Relaxed crystal structures

NaAsF6 (Fm-3m), relaxed in r2SCAN:
{"group": "Fm-3m", "cell": {"a": 8.01}, "sites": [["Na", "4a", 0, 0, 0], ["As", "4b", 0.5, 0.5, 0.5], ["F", "24e", 0.2833, 0, 0]]}

Na3AlF6 (P21/c), relaxed in r2SCAN:
{"group": "P2_1/n", "cell": {"a": 5.353, "b": 5.586, "c": 7.709, "beta": 90.33}, "sites": [["Al", "2a", 0, 0, 0], ["Na", "2d", 0, 0, 0.5], ["Na", "4e", 0.5178, 0.9419, 0.2464], ["F", "4e", 0.1099, 0.0481, 0.2201], ["F", "4e", 0.7254, 0.175, 0.0486], ["F", "4e", 0.1647, 0.2691, 0.933]]}

Na3AlF6 (Fm-3m), relaxed in r2SCAN:
{"group": "Fm-3m", "cell": {"a": 7.866}, "sites": [["Al", "4a", 0, 0, 0], ["Na", "4b", 0.5, 0.5, 0.5], ["Na", "8c", 0.25, 0.25, 0.25], ["F", "24e", 0.2281, 0, 0]]}

NaMgF3 (Im-3), relaxed in r2SCAN:
{"group": "Im-3", "cell": {"a": 7.679}, "sites": [["Na", "2a", 0, 0, 0], ["Na", "6b", 0, 0.5, 0.5], ["Mg", "8c", 0.25, 0.25, 0.25], ["F", "24g", 0, 0.2871, 0.2052]]}

NaZnF3 (Im-3), relaxed in r2SCAN:
{"group": "Im-3", "cell": {"a": 7.807}, "sites": [["Na", "2a", 0, 0, 0], ["Na", "6b", 0, 0.5, 0.5], ["Zn", "8c", 0.25, 0.25, 0.25], ["F", "24g", 0, 0.2911, 0.1988]]}

Na3Al2F9 (R-3m), relaxed in r2SCAN:
{"group": "R-3m", "cell": {"a": 5.251, "c": 19.46}, "sites": [["Na", "3a", 0, 0, 0], ["Na", "6c", 0, 0, 0.1918], ["Al", "6c", 0, 0, 0.3918], ["F", "9e", 0.5, 0, 0], ["F", "18h", 0.1682, 0.8318, 0.1033]]}

NaBiF4 (P-6), relaxed in r2SCAN:
{"group": "P-6", "cell": {"a": 6.126, "c": 7.254}, "sites": [["Na", "1c", "1/3", "2/3", 0], ["Na", "2g", 0, 0, 0.2192], ["Bi", "1d", "1/3", "2/3", 0.5], ["Bi", "2i", "2/3", "1/3", 0.243], ["F", "3j", 0.378, 0.2761, 0], ["F", "3k", 0.3823, 0.2971, 0.5], ["F", "6l", 0.6039, 0.6822, 0.2571]]}

NaCdF3 (Im-3), relaxed in r2SCAN:
{"group": "Im-3", "cell": {"a": 8.365}, "sites": [["Na", "2a", 0, 0, 0], ["Na", "6b", 0, 0.5, 0.5], ["Cd", "8c", 0.25, 0.25, 0.25], ["F", "24g", 0, 0.1794, 0.3018]]}

NaBiF4 (P3), relaxed in r2SCAN:
{"group": "P3", "cell": {"a": 6.074, "c": 7.386}, "sites": [["Na", "1b", "1/3", "2/3", 0], ["Na", "1a", 0, 0, 0.1175], ["Na", "1a", 0, 0, 0.6218], ["Bi", "1b", "1/3", "2/3", 0.5023], ["Bi", "1c", "2/3", "1/3", 0.254], ["Bi", "1c", "2/3", "1/3", 0.773], ["F", "3d", 0.3948, 0.3005, 0.0096], ["F", "3d", 0.3872, 0.304, 0.5076], ["F", "3d", 0.6205, 0.6972, 0.2665], ["F", "3d", 0.6185, 0.6952, 0.7444]]}

NaNiF3 (R3), relaxed in r2SCAN:
{"group": "R3", "cell": {"a": 10.91, "c": 6.687}, "sites": [["Na", "3a", 0, 0, 0.984], ["Na", "9b", 0.0129, 0.4901, 0.9937], ["Ni", "3a", 0, 0, 0.4711], ["Ni", "9b", 0.0002, 0.5021, 0.4704], ["F", "9b", 0.0291, 0.2628, 0.0282], ["F", "9b", 0.0381, 0.1664, 0.6374], ["F", "9b", 0.1067, 0.6968, 0.5767], ["F", "9b", 0.1613, 0.124, 0.2929]]}

NaZnF3 (R3), relaxed in r2SCAN:
{"group": "R3", "cell": {"a": 11.024, "c": 6.768}, "sites": [["Na", "3a", 0, 0, 0], ["Na", "9b", 0.0177, 0.484, 0.9978], ["Zn", "3a", 0, 0, 0.4713], ["Zn", "9b", 0.0007, 0.5052, 0.4675], ["F", "9b", 0.0308, 0.2655, 0.0259], ["F", "9b", 0.0367, 0.1693, 0.6269], ["F", "9b", 0.1133, 0.6998, 0.5665], ["F", "9b", 0.1588, 0.1257, 0.2832]]}

NaAcF4 (P3), relaxed in r2SCAN:
{"group": "P3", "cell": {"a": 6.229, "c": 7.995}, "sites": [["Na", "1b", "1/3", "2/3", 0], ["Na", "1a", 0, 0, 0.1095], ["Na", "1a", 0, 0, 0.6185], ["Ac", "1b", "1/3", "2/3", 0.5027], ["Ac", "1c", "2/3", "1/3", 0.2539], ["Ac", "1c", "2/3", "1/3", 0.7737], ["F", "3d", 0.3905, 0.3113, 0.0132], ["F", "3d", 0.3908, 0.296, 0.5131], ["F", "3d", 0.6335, 0.715, 0.2689], ["F", "3d", 0.6288, 0.7123, 0.741]]}

Na2ThF6 (P-3), relaxed in r2SCAN:
{"group": "P-3", "cell": {"a": 6.152, "c": 7.33}, "sites": [["Na", "2d", "1/3", "2/3", 0.6121], ["Na", "2c", 0, 0, 0.2655], ["Th", "2d", "1/3", "2/3", 0.1365], ["F", "6g", 0.3855, 0.3053, 0.1106], ["F", "6g", 0.3868, 0.2997, 0.6463]]}
